Relaxed structures from a DFT study of these cases:
- an N vacancy with added F near the interface of SiO2 on the polar faces of GaN
- an N vacancy near the interface of SiO2 on the polar faces of GaN

They can include metastable forms and reference structures, such as a clean host or a free molecule. Learned potentials proposed many of the starting structures, and made any amorphous part.

A periodic cell (FGa79H6N74O73Si33), relaxed in HSE06:
266
Lattice="11.4786 0 0 -0.4415 11.4701 0 0.483 -0.349 25.1699" pbc="T T T"
N 2.308 8.89 0.436
N 8.466 7.248 0.496
N 4.604 11.155 0.595
N 9.387 4.224 0.691
N 6.256 4.923 0.736
N 3.235 5.773 0.706
N 0.126 6.517 0.714
N 5.419 8.056 0.68
N 1.023 3.51 0.842
N 10.718 9.608 0.82
N 7.727 10.392 0.832
N 1.898 0.502 0.856
N 10.321 1.234 0.898
N 7.205 1.967 0.89
N 4.123 2.766 0.961
Ga 8.021 5.476 1.249
Ga 1.892 7.101 1.248
Ga 10.263 7.778 1.236
Ga 4.084 9.392 1.206
Ga 3.733 0.926 1.338
Ga 11.129 4.776 1.348
Ga 7.207 8.589 1.311
Ga 1.037 10.131 1.313
Ga 6.767 0.155 1.372
Ga 8.983 2.474 1.426
Ga 2.775 4.038 1.427
Ga 5.009 6.246 1.359
Ga 0.57 1.748 1.489
Ga 5.892 3.23 1.518
Ga 9.46 10.934 1.475
N 8.072 5.542 3.24
N 1.919 7.09 3.226
N 10.266 7.823 3.225
N 4.109 9.362 3.208
N 6.765 0.167 3.334
N 3.699 0.937 3.32
N 11.157 4.762 3.303
N 5.004 6.302 3.301
N 7.202 8.581 3.264
N 1.041 10.115 3.269
N 0.594 1.725 3.407
N 8.961 2.485 3.377
N 5.888 3.239 3.431
N 2.782 4.024 3.361
N 9.424 10.896 3.397
Ga 1.93 0.429 3.938
Ga 9.385 4.286 3.947
Ga 3.235 5.819 3.931
Ga 0.141 6.564 3.861
Ga 8.521 7.307 3.913
Ga 5.43 8.093 3.911
Ga 2.368 8.856 3.909
Ga 10.754 9.595 3.912
Ga 4.561 11.123 3.947
Ga 10.298 1.219 4.004
Ga 7.205 1.944 4.003
Ga 4.104 2.726 3.985
Ga 1.013 3.52 3.982
Ga 6.332 5.045 3.97
Ga 7.645 10.36 3.952
N 0.162 6.558 5.822
N 1.922 0.44 5.889
N 7.195 1.958 5.943
N 4.11 2.741 5.936
N 1.016 3.509 5.916
N 9.383 4.291 5.9
N 6.328 5.051 5.921
N 3.256 5.814 5.878
N 8.533 7.326 5.875
N 5.45 8.091 5.888
N 2.377 8.864 5.871
N 10.767 9.628 5.857
N 7.646 10.365 5.908
N 4.569 11.129 5.914
N 10.3 1.217 5.95
Ga 3.68 0.941 6.526
Ga 0.609 1.714 6.538
Ga 8.958 2.501 6.533
Ga 2.781 4.043 6.518
Ga 11.16 4.787 6.496
Ga 1.922 7.076 6.484
Ga 10.322 7.842 6.452
Ga 1.048 10.133 6.511
Ga 9.418 10.875 6.511
Ga 6.776 0.17 6.565
Ga 5.888 3.265 6.551
Ga 8.078 5.566 6.579
Ga 5.008 6.316 6.567
Ga 7.215 8.588 6.555
Ga 4.136 9.351 6.561
N 11.146 4.771 8.438
N 1.946 7.074 8.42
N 10.377 7.874 8.366
N 6.789 0.175 8.529
N 3.682 0.951 8.477
N 0.62 1.706 8.506
N 8.942 2.501 8.468
N 5.883 3.279 8.506
N 2.76 4.062 8.45
N 5.019 6.313 8.542
N 7.23 8.585 8.528
N 4.151 9.35 8.544
N 1.07 10.156 8.473
N 9.417 10.878 8.463
N 8.063 5.579 8.55
Ga 10.274 1.218 9.018
Ga 4.078 2.777 9.034
Ga 0.186 6.551 8.998
Ga 7.19 1.986 9.141
Ga 1.008 3.532 9.087
Ga 9.383 4.277 9.125
Ga 2.339 8.832 9.102
Ga 10.788 9.657 9.07
Ga 4.568 11.173 9.113
Ga 1.953 0.434 9.164
Ga 6.305 5.038 9.245
Ga 3.238 5.817 9.164
Ga 8.623 7.359 9.16
Ga 5.492 8.065 9.205
Ga 7.679 10.359 9.183
N 10.27 1.208 10.927
N 3.982 2.791 10.913
N 0.126 6.571 10.916
N 2.32 8.836 11.044
N 7.146 1.988 11.1
N 0.932 3.516 11.054
N 9.338 4.231 11.053
N 3.194 5.826 11.083
Ga 10.138 7.786 11.063
N 10.794 9.605 11.064
N 7.705 10.366 11.149
N 4.528 11.186 11.097
N 5.432 8.094 11.246
N 1.944 0.44 11.25
N 6.19 4.973 11.288
Ga 0.531 1.702 11.432
Ga 4.055 9.386 11.431
Ga 11.099 4.842 11.63
Ga 6.779 0.208 11.735
Ga 3.743 1.087 11.726
Ga 8.96 2.42 11.718
Ga 5.692 3.122 11.712
Ga 2.708 4.051 11.741
Ga 9.516 10.909 11.697
Ga 1.82 7.05 11.791
Ga 1.036 10.063 11.881
Ga 7.947 5.208 11.97
Ga 4.859 6.297 11.982
Ga 7.031 8.791 12.091
F 8.02 7.139 12.22
O 4.838 2.063 13.181
O 10.703 -0.069 13.31
H 2.675 3.935 13.263
H 1.695 6.967 13.306
O 11.03 5.261 13.372
O 6.563 -0.08 13.477
O 9.017 1.942 13.455
O 8.389 4.876 13.645
O 1.435 9.705 13.603
O 4.734 6.341 13.805
O 7.24 9.064 13.839
Si 9.772 0.809 14.326
Si 9.785 5.234 14.369
Si 6.916 10.483 14.543
Si 4.895 2.431 14.795
O 6.065 3.562 14.889
O 3.146 8.072 14.938
Si 2.302 9.454 14.921
O 3.4 10.657 14.958
O 8.272 11.249 15.004
Si 3.869 6.639 15.147
O 3.442 2.96 15.236
O 9.647 6.661 15.167
O 2.715 5.487 15.343
O 10.676 1.528 15.462
O 9.997 4.116 15.485
O 5.259 1.208 15.764
O 5.909 10.289 15.797
O 0.948 3.413 15.867
Si 2.444 4.009 15.955
O 7.386 5.722 16.008
Si 4.535 11.106 16.022
Si 10.895 2.982 16.146
Si 6.799 4.203 16.195
O 1.428 9.501 16.262
Si 8.575 6.802 16.364
O 4.746 6.7 16.55
O 8.225 8.38 16.607
O 7.859 3.148 16.799
O 10.441 9.837 16.886
O 5.625 4.367 17.303
O 2.743 4.064 17.517
Si 8.967 9.532 17.487
Si 0.441 9.562 17.507
O 3.995 10.825 17.511
O 10.335 2.934 17.685
O 8.022 10.825 17.727
O 9.146 6.329 17.811
Si 5.28 5.855 17.856
Si 8.764 3.016 18.148
O 0.506 8.156 18.331
O 0.881 10.779 18.505
O 6.634 6.342 18.655
Si 2.766 4.822 18.92
Si 4.747 -0.22 19.04
Si 7.898 0.151 19.033
O 8.389 1.678 18.95
O 4.104 5.744 18.962
Si 8.166 5.869 19.022
O 9.32 9.066 19.004
O 6.312 0.088 19.136
O 8.377 4.261 19.124
O 1.467 5.766 19.111
O 3.956 1.161 19.334
Si 0.98 7.233 19.575
Si 1.113 -0.197 20.041
O 2.8 3.619 19.979
O 3.888 10.02 20.02
O 1.607 1.318 20.334
Si 3.058 2.073 20.328
O 2.252 7.937 20.274
Si 9.38 10.005 20.33
O 8.621 6.547 20.412
O 8.042 10.899 20.368
O 10.589 11.075 20.386
O 11.238 7.018 20.638
Si 2.768 9.309 20.948
O 1.514 10.325 21.039
Si 9.777 7.287 21.265
O 9.531 8.876 21.456
O 3.895 2.205 21.703
O 5.357 0.081 22.323
O 3.206 8.936 22.471
Si 4.82 1.504 22.805
O 9.641 6.729 22.807
O 5.732 8.992 23.4
O 4.939 4.528 23.482
O 11.074 4.613 23.541
O 1.103 7.681 23.541
O 6.025 2.279 23.568
O 9.795 2.259 23.61
O 8.368 4.429 23.632
O 2.343 5.084 23.555
O 1.138 1.219 23.744
O 6.98 6.599 23.652
O 7.798 -0.218 23.803
O 4.283 6.952 23.805
Si 2.276 8.726 23.795
O 8.338 8.667 23.81
Ga 5.613 10.734 23.758
O 9.92 10.685 23.826
Ga 0.773 5.921 23.92
Si 8.534 7.082 23.925
O 1.643 10.23 23.888
O 3.718 1.036 23.969
Si 9.8 3.796 24.037
Ga 6.608 4.036 23.951
Ga 10.868 0.924 24.091
Si 3.792 5.423 24.078
Si 5.744 7.595 24.08
Si 8.455 10.198 24.234
Si 2.321 0.304 24.27
H 7.66 1.585 25.036
H 1.517 3.104 24.99
H 11.15 9.382 24.975
H 4.694 2.436 25.117
